Relaxed structures from a DFT study of one Au atom on free-standing graphene with a divacancy whose 4 rim atoms are replaced by N and O in turn

They can include metastable forms and reference structures, such as a clean host or a free molecule. Learned potentials proposed many of the starting structures, and made any amorphous part.

A slab (AuC66N2O2, net moment 1 μB), relaxed in r2SCAN+rVV10:
71
Lattice="14.7285 0 0 -7.3642 12.7552 0 0 0 14" pbc="T T F"
N 1.841 0.408 5.746
O -0.575 1.845 5.748
C 1.844 1.752 5.744
C 4.293 1.788 5.743
C 0.615 2.51 5.748
C 3.064 2.497 5.742
C 5.533 2.485 5.743
C 3.074 3.91 5.749
C 5.533 3.898 5.748
O 7.942 10.903 5.72
C 9.221 0.345 5.787
C 11.721 0.28 5.815
C 4.273 0.377 5.754
C 6.745 0.356 5.764
C 11.749 1.732 5.775
C 6.763 1.772 5.751
C 9.244 1.76 5.767
C 8.005 2.471 5.753
C 10.495 2.451 5.767
C 12.947 2.494 5.763
C -1.818 3.902 5.768
C 0.626 3.907 5.758
C 7.995 3.887 5.754
C 10.462 3.876 5.767
C -0.603 4.627 5.77
C 1.854 4.619 5.76
C 4.305 4.61 5.755
C 6.764 4.597 5.758
C 9.225 4.59 5.765
C 11.672 4.602 5.776
C -3.068 6.025 5.794
C -0.614 6.037 5.786
C 1.844 6.033 5.783
C 4.299 6.023 5.782
C 6.755 6.012 5.782
C 9.214 6.01 5.783
C -1.849 6.747 5.798
C 0.613 6.745 5.793
C 3.071 6.734 5.8
C 5.528 6.724 5.804
C 7.98 6.717 5.789
C 10.432 6.733 5.807
C 7.963 8.13 5.837
C -4.31 8.157 5.832
C -1.861 8.167 5.805
C 0.603 8.158 5.807
C 3.068 8.153 5.837
C -3.098 8.882 5.812
C -0.631 8.87 5.803
C 1.834 8.862 5.826
C -5.582 10.264 5.811
C -3.133 10.307 5.793
C -0.643 10.287 5.798
C 1.829 10.273 5.824
C -4.387 11.023 5.779
C -1.881 10.998 5.785
C 0.599 10.987 5.801
C 3.069 10.972 5.844
C -1.863 12.414 5.767
C 0.615 12.403 5.785
C 3.087 12.385 5.817
C -4.371 12.483 5.756
C 5.523 8.136 5.873
C 6.747 8.825 5.928
C 4.294 8.851 5.884
C 9.185 8.858 5.852
C 4.296 10.267 5.897
C 5.505 11.026 5.947
N 5.515 12.346 5.875
C 6.783 10.264 6.166
Au 6.817 10.322 8.28

A slab (AuC66N2O2, net moment 1 μB), relaxed in r2SCAN+rVV10:
71
Lattice="14.7285 0 0 -7.3642 12.7552 0 0 0 14" pbc="T T F"
C 1.837 1.753 5.947
O -0.584 1.851 5.891
C 0.613 2.511 5.926
N 1.833 0.405 5.962
C 4.269 0.376 6.002
C 6.742 0.355 6.026
C 4.288 1.787 5.985
C 6.758 1.771 6.019
C 3.058 2.496 5.964
C 5.529 2.483 5.998
C 8.002 2.471 6.033
C 12.939 2.496 5.991
C -1.824 3.904 5.991
C 0.622 3.906 5.952
C 3.068 3.907 5.969
C 5.528 3.898 5.998
C 7.992 3.887 6.027
C 10.456 3.875 6.035
C -0.61 4.626 5.968
C 1.848 4.617 5.969
C 4.3 4.608 5.987
C 6.758 4.599 6.015
C 9.22 4.589 6.032
C 11.668 4.603 6.022
C -3.07 6.024 6.023
C -0.62 6.035 5.99
C 1.836 6.031 5.989
C 4.293 6.02 6.002
C 6.749 6.01 6.023
C 9.211 6.011 6.034
C -1.854 6.745 6.013
C 0.608 6.744 5.997
C 3.063 6.732 6.004
C 5.521 6.721 6.022
C 7.977 6.719 6.036
C 10.426 6.732 6.034
C 3.056 8.146 6.029
C 5.508 8.134 6.046
C -4.313 8.155 6.041
C -1.864 8.167 6.025
C 0.599 8.155 6.021
C -3.101 8.882 6.035
C -0.636 8.868 6.028
C 1.829 8.856 6.04
C -3.136 10.305 6.032
C -0.646 10.286 6.034
C -4.396 11.023 6.035
C -1.886 10.995 6.027
C 0.599 10.985 6.048
C -1.867 12.415 6.02
C 0.617 12.401 6.043
C -4.38 12.483 6
C 9.225 0.342 6.056
C 11.722 0.287 6.145
C 11.748 1.733 6.068
C 9.242 1.762 6.053
C 10.489 2.452 6.054
C 7.966 8.127 6.052
C 4.289 8.845 6.051
C 6.734 8.842 6.064
C 9.179 8.852 6.056
C 6.743 10.237 6.105
C -5.585 10.263 6.067
C 1.831 10.273 6.064
C 4.3 10.256 6.097
O 7.933 10.906 6.108
C 3.069 10.967 6.096
C 3.091 12.382 6.092
C 5.524 10.979 6.16
N 5.523 12.346 6.283
Au 13.941 0.084 8.11

A slab (AuC66N2O2), relaxed in r2SCAN+rVV10:
71
Lattice="14.7285 0 0 -7.3642 12.7552 0 0 0 14" pbc="T T F"
O -0.586 1.899 6.282
O 7.948 10.857 6.27
C 0.63 2.542 6.438
C 0.629 3.932 6.412
C -0.606 4.64 6.415
C 1.853 4.633 6.433
C 4.305 4.609 6.447
C -0.617 6.043 6.446
C 1.839 6.043 6.429
C 4.295 6.019 6.425
C 6.75 6.003 6.441
C 3.067 6.737 6.425
C 5.523 6.713 6.425
C 7.978 6.713 6.441
C 0.612 6.752 6.444
C 3.057 8.147 6.444
C 5.508 8.123 6.425
C 7.967 8.115 6.407
C 4.29 8.838 6.446
C 6.732 8.824 6.401
C 6.731 10.214 6.426
C 3.064 2.511 6.534
C 5.526 2.482 6.545
C 12.934 2.517 6.485
C -1.825 3.915 6.479
C 3.071 3.917 6.453
C 5.528 3.896 6.49
C 7.993 3.882 6.526
C 6.759 4.594 6.483
C 9.222 4.587 6.526
C 11.668 4.607 6.532
C -3.068 6.027 6.52
C 9.213 6.005 6.494
C 10.429 6.729 6.518
C -1.852 6.751 6.496
C -4.307 8.148 6.529
C -1.861 8.169 6.526
C 0.603 8.162 6.483
C 9.186 8.841 6.472
C -0.632 8.873 6.526
C 1.833 8.86 6.488
C -5.572 10.24 6.478
C 4.297 10.244 6.525
C 1.835 10.274 6.541
C 9.229 0.345 6.586
C 4.265 0.373 6.615
C 6.743 0.355 6.574
C 11.756 1.733 6.625
C 1.837 1.8 6.617
C 4.29 1.79 6.581
C 6.76 1.768 6.563
C 9.245 1.76 6.594
C 8.003 2.469 6.563
C 10.492 2.452 6.599
C 10.46 3.874 6.557
C -3.099 8.882 6.555
C -3.131 10.304 6.598
C -0.642 10.287 6.562
C -4.395 11.022 6.622
C -1.883 10.996 6.593
C 0.602 10.988 6.561
C 3.072 10.965 6.575
C 5.524 10.955 6.606
C -1.868 12.411 6.587
C 0.619 12.401 6.573
C 3.096 12.383 6.612
C 11.726 0.285 6.716
C -4.365 12.47 6.719
N 1.865 0.453 6.887
N 5.497 12.302 6.88
Au 7.362 12.752 7.73

A slab (C66N2O2), relaxed in r2SCAN+rVV10:
70
Lattice="14.7285 0 0 -7.3642 12.7552 0 0 0 14" pbc="T T F"
C 9.226 0.341 7.002
C 11.738 0.272 7.001
N 1.842 0.407 7.016
C 4.276 0.379 7.01
C 6.746 0.357 7.006
C 11.755 1.733 7.005
O -0.574 1.844 7.017
C 1.844 1.755 7.014
C 4.295 1.79 7.006
C 6.764 1.773 7
C 9.247 1.763 7
C 0.617 2.51 7.016
C 3.064 2.499 7.008
C 5.535 2.487 6.999
C 8.009 2.473 6.997
C 10.496 2.451 7.002
C 12.947 2.489 7.012
C -1.817 3.903 7.013
C 0.627 3.905 7.014
C 3.074 3.91 7.003
C 5.534 3.902 6.992
C 7.998 3.889 6.991
C 10.462 3.875 7.001
C -0.605 4.625 7.016
C 1.853 4.618 7.008
C 4.306 4.611 6.994
C 6.763 4.603 6.987
C 9.226 4.59 6.994
C 11.674 4.602 7.008
C -3.066 6.024 7.009
C -0.617 6.034 7.016
C 1.84 6.032 7.005
C 4.298 6.024 6.989
C 6.754 6.015 6.983
C 9.215 6.014 6.993
C -1.851 6.744 7.015
C 0.611 6.744 7.012
C 3.067 6.734 6.996
C 5.525 6.727 6.983
C 7.981 6.724 6.986
C 10.43 6.734 7.002
C 3.059 8.147 6.995
C 5.512 8.141 6.984
C 7.97 8.133 6.988
C -4.309 8.156 7.004
C -1.861 8.168 7.015
C 0.602 8.155 7.01
C 4.291 8.848 6.989
C -3.097 8.883 7.012
C -0.633 8.869 7.014
C 1.831 8.856 7.003
C 6.738 8.853 6.986
C 9.182 8.855 6.998
C 6.747 10.248 6.991
C -5.582 10.269 7.002
C -3.131 10.307 7.012
C -0.644 10.285 7.012
C 1.83 10.271 7.003
C 4.301 10.259 6.993
O 7.939 10.914 6.997
C -4.391 11.025 7.01
C -1.883 10.995 7.013
C 0.601 10.985 7.008
C 3.07 10.968 6.998
C 5.521 11.003 6.993
C -1.862 12.417 7.01
C 0.619 12.402 7.005
C 3.088 12.379 7
N 5.523 12.351 6.998
C -4.373 12.486 7.013
